Relaxed structures: F-43m CdS(110) on P21/c Ca3WO6(10-1)

2 cells of CdS(110) on 1 of Ca3WO6(10-1), with [001] along [010]; the film is strained by −0.9% and −3.9% in the plane and +2.3% along its normal. The learned potential PET-MAD placed the film on the substrate, for up to three pairs of terminations. DFT then relaxed up to 6 Å on each side of the interface, with the rest of the substrate held and the rest of the film rigid, and the same atoms of each slab alone.

The interface (21 Ca, 22 Cd, 42 O, 22 S and 7 W atoms), relaxed in r2SCAN+rVV10:
114
Lattice="5.8114 0 0 0 7.9672 0 0 0 56" pbc="T T F"
O 2.366 0.065 7.239
O 5.519 5.628 7.431
O 1.772 3.934 7.455
O 5.457 2.253 7.839
Ca 3.141 6.052 7.879
Ca 0.332 7.881 7.909
Ca 3.099 1.993 7.99
W 0.107 4.007 8.231
O 4.139 4.222 9.043
O 4.166 7.488 9.477
O 0.795 4.114 9.926
O 1.391 7.254 9.941
O 2.544 1.683 10.222
Ca 2.905 3.918 10.89
Ca 5.475 5.966 10.866
W 2.931 7.864 10.867
Ca 0.385 1.935 11.171
O 3.231 6.091 11.57
O 4.498 0.533 11.883
O 4.762 3.484 12.138
O 1.89 0.329 12.483
O 1.604 3.344 12.754
O 0.311 5.707 13.032
Ca 3.253 1.875 13.579
W 0 3.916 13.671
Ca 0 7.899 13.671
Ca 2.558 5.956 13.763
O 5.5 2.125 14.31
O 4.208 4.488 14.588
O 3.922 7.502 14.86
O 1.016 4.33 15.242
O 1.302 7.344 15.513
O 2.595 1.74 15.791
Ca 5.464 5.876 16.338
Ca 2.906 3.933 16.43
W 2.906 7.916 16.43
Ca 0.348 1.99 16.522
O 3.217 6.125 17.069
O 4.51 0.521 17.347
O 4.796 3.536 17.619
O 1.89 0.363 18.001
O 1.604 3.378 18.272
O 0.311 5.741 18.55
Ca 3.253 1.909 19.097
W 0 3.95 19.189
Ca 0 7.933 19.189
Ca 2.558 5.99 19.281
O 5.5 2.159 19.828
O 4.208 4.522 20.107
O 3.922 7.536 20.378
O 1.067 4.417 20.718
O 1.272 7.44 21.029
O 2.614 1.77 21.352
Ca 2.899 3.931 21.921
Ca 5.511 5.958 21.854
Ca 0.343 1.717 22.024
W 2.928 7.921 21.971
O 3.213 6.101 22.516
O 5.045 3.729 22.836
O 4.5 0.446 22.882
O 1.861 0.349 23.509
O 0.422 5.758 24.15
O 1.899 3.607 24.151
W 0.042 3.906 24.445
Ca 3.313 1.664 24.746
Ca 2.891 5.877 24.746
O 5.647 2.11 24.82
Ca 0.201 7.836 25.144
O 4.491 4.313 25.643
O 3.91 7.659 25.639
S 1.868 1.833 27.297
S 1.617 5.805 27.314
Cd 3.297 3.91 27.56
Cd 3.291 7.714 27.688
Cd 0.561 1.85 29.427
S 4.774 3.803 29.558
Cd 0.504 5.787 29.561
S 4.834 7.817 29.615
S 1.848 1.828 31.624
Cd 3.412 3.791 31.674
S 1.899 5.803 31.657
Cd 3.402 7.824 31.681
Cd 0.523 1.821 33.772
S 4.797 3.814 33.771
Cd 0.523 5.805 33.772
S 4.797 7.798 33.771
S 1.892 1.822 35.891
Cd 3.429 3.813 35.892
S 1.892 5.806 35.891
Cd 3.429 7.797 35.892
Cd 0.523 1.821 38.013
S 4.797 3.814 38.012
Cd 0.523 5.805 38.013
S 4.797 7.798 38.012
S 1.892 1.822 40.133
Cd 3.429 3.813 40.133
S 1.892 5.806 40.133
Cd 3.429 7.797 40.133
Cd 0.523 1.821 42.254
S 4.797 3.814 42.253
Cd 0.523 5.805 42.254
S 4.797 7.798 42.253
Cd 3.379 3.824 44.314
Cd 3.379 7.808 44.314
S 1.842 1.834 44.41
S 1.842 5.818 44.41
S 4.793 3.838 46.407
S 4.793 7.821 46.407
Cd 0.514 1.845 46.613
Cd 0.514 5.829 46.613
Cd 2.993 3.84 48.084
Cd 2.993 7.824 48.084
S 1.757 1.848 48.777
S 1.757 5.832 48.777

The strained slab of F-43m CdS(110) alone (22 Cd and 22 S atoms), relaxed in r2SCAN+rVV10:
44
Lattice="5.8114 0 0 0 7.9672 0 0 0 34.56" pbc="T T F"
S 1.76 1.826 6.515
S 1.76 5.81 6.515
Cd 2.997 3.818 7.201
Cd 2.997 7.802 7.201
Cd 0.518 1.825 8.682
Cd 0.518 5.809 8.682
S 4.796 3.817 8.882
S 4.796 7.8 8.882
S 1.847 1.821 10.883
S 1.847 5.804 10.883
Cd 3.383 3.812 10.976
Cd 3.383 7.795 10.976
Cd 0.527 1.817 13.04
S 4.801 3.81 13.039
Cd 0.527 5.8 13.04
S 4.801 7.793 13.039
S 1.895 1.818 15.159
Cd 3.432 3.809 15.16
S 1.895 5.801 15.159
Cd 3.432 7.792 15.16
Cd 0.527 1.817 17.281
S 4.801 3.81 17.28
Cd 0.527 5.8 17.281
S 4.801 7.793 17.28
S 1.895 1.818 19.4
Cd 3.432 3.809 19.401
S 1.895 5.801 19.4
Cd 3.432 7.792 19.401
Cd 0.527 1.817 21.522
S 4.801 3.81 21.521
Cd 0.527 5.8 21.522
S 4.801 7.793 21.521
Cd 3.382 3.82 23.582
Cd 3.382 7.804 23.582
S 1.846 1.83 23.678
S 1.846 5.813 23.678
S 4.797 3.833 25.675
S 4.797 7.817 25.675
Cd 0.517 1.841 25.881
Cd 0.517 5.824 25.881
Cd 2.996 3.836 27.352
Cd 2.996 7.82 27.352
S 1.76 1.844 28.045
S 1.76 5.827 28.045

The interface (21 Ca, 22 Cd, 42 O, 22 S and 7 W atoms), relaxed in r2SCAN+rVV10:
114
Lattice="5.8114 0 0 0 7.9672 0 0 0 56" pbc="T T F"
O 4.679 3.481 7.021
O 1.676 3.552 7.628
O 0.28 5.779 7.99
W 0.022 3.929 8.29
Ca 3.292 2.327 8.56
Ca 5.709 7.863 8.631
Ca 2.484 5.66 8.817
O 5.578 2.057 9.02
O 4.195 4.346 9.507
O 3.703 7.559 9.473
O 1.029 4.245 10.116
O 1.217 7.358 10.354
O 2.586 1.754 10.651
Ca 5.485 5.728 11.134
Ca 0.319 2.082 11.224
W 2.876 7.927 11.227
Ca 2.878 3.923 11.339
O 3.211 6.125 11.81
O 4.505 0.484 12.071
O 4.776 3.496 12.469
O 1.89 0.329 12.813
O 1.604 3.344 13.085
O 0.311 5.707 13.363
Ca 3.253 1.875 13.91
W 0 3.916 14.002
Ca 0 7.899 14.002
Ca 2.558 5.956 14.094
O 5.5 2.125 14.641
O 4.208 4.488 14.919
O 3.922 7.502 15.19
O 1.016 4.33 15.572
O 1.302 7.344 15.843
O 2.595 1.74 16.122
Ca 5.464 5.876 16.669
Ca 2.906 3.933 16.761
W 2.906 7.916 16.761
Ca 0.348 1.99 16.853
O 3.217 6.125 17.4
O 4.51 0.521 17.678
O 4.796 3.536 17.949
O 1.89 0.363 18.331
O 1.604 3.378 18.602
O 0.311 5.741 18.881
Ca 3.253 1.909 19.428
W 0 3.95 19.52
Ca 0 7.933 19.52
Ca 2.558 5.99 19.612
O 5.5 2.159 20.159
O 4.208 4.522 20.437
O 3.922 7.536 20.709
O 1.068 4.385 21.035
O 1.28 7.436 21.416
O 2.617 1.753 21.664
Ca 5.445 5.868 22.102
Ca 0.37 1.956 22.334
Ca 2.936 3.935 22.256
W 2.912 7.939 22.313
O 3.197 6.142 22.89
O 4.519 0.527 23.233
O 4.935 3.574 23.227
O 1.937 0.373 23.967
O 1.63 3.438 24.084
O 0.286 5.813 24.233
W 5.772 3.993 24.925
Ca 5.751 7.91 24.965
Ca 3.149 2.154 25.104
Ca 2.446 5.822 25.051
O 4.05 4.384 25.468
O 5.54 2.144 25.636
O 0.786 4.692 26.436
S 3.713 7.402 27.21
Cd 4.852 5.122 27.835
Cd 5.091 1.651 27.877
S 3.217 3.207 27.902
Cd 2.345 7.252 29.429
S 0.697 1.185 29.817
S 0.643 5.387 29.789
Cd 2.038 3.309 30.06
S 3.448 7.281 31.765
Cd 5.057 1.226 31.899
Cd 5.093 5.396 31.895
S 3.649 3.316 31.965
S 0.655 1.308 33.991
Cd 2.193 3.299 33.992
S 0.655 5.291 33.991
Cd 2.193 7.282 33.992
Cd 5.098 1.307 36.113
S 3.561 3.3 36.112
Cd 5.098 5.29 36.113
S 3.561 7.283 36.112
S 0.655 1.308 38.232
Cd 2.193 3.299 38.233
S 0.655 5.291 38.232
Cd 2.193 7.282 38.233
Cd 5.098 1.307 40.354
S 3.561 3.3 40.353
Cd 5.098 5.29 40.354
S 3.561 7.283 40.353
S 0.655 1.308 42.474
Cd 2.193 3.299 42.474
S 0.655 5.291 42.474
Cd 2.193 7.282 42.474
Cd 5.048 1.318 44.535
Cd 5.048 5.302 44.535
S 3.512 3.311 44.63
S 3.512 7.295 44.63
S 0.651 1.331 46.628
S 0.651 5.315 46.628
Cd 2.183 3.323 46.833
Cd 2.183 7.306 46.833
Cd 4.662 1.334 48.305
Cd 4.662 5.318 48.305
S 3.426 3.325 48.998
S 3.426 7.309 48.998
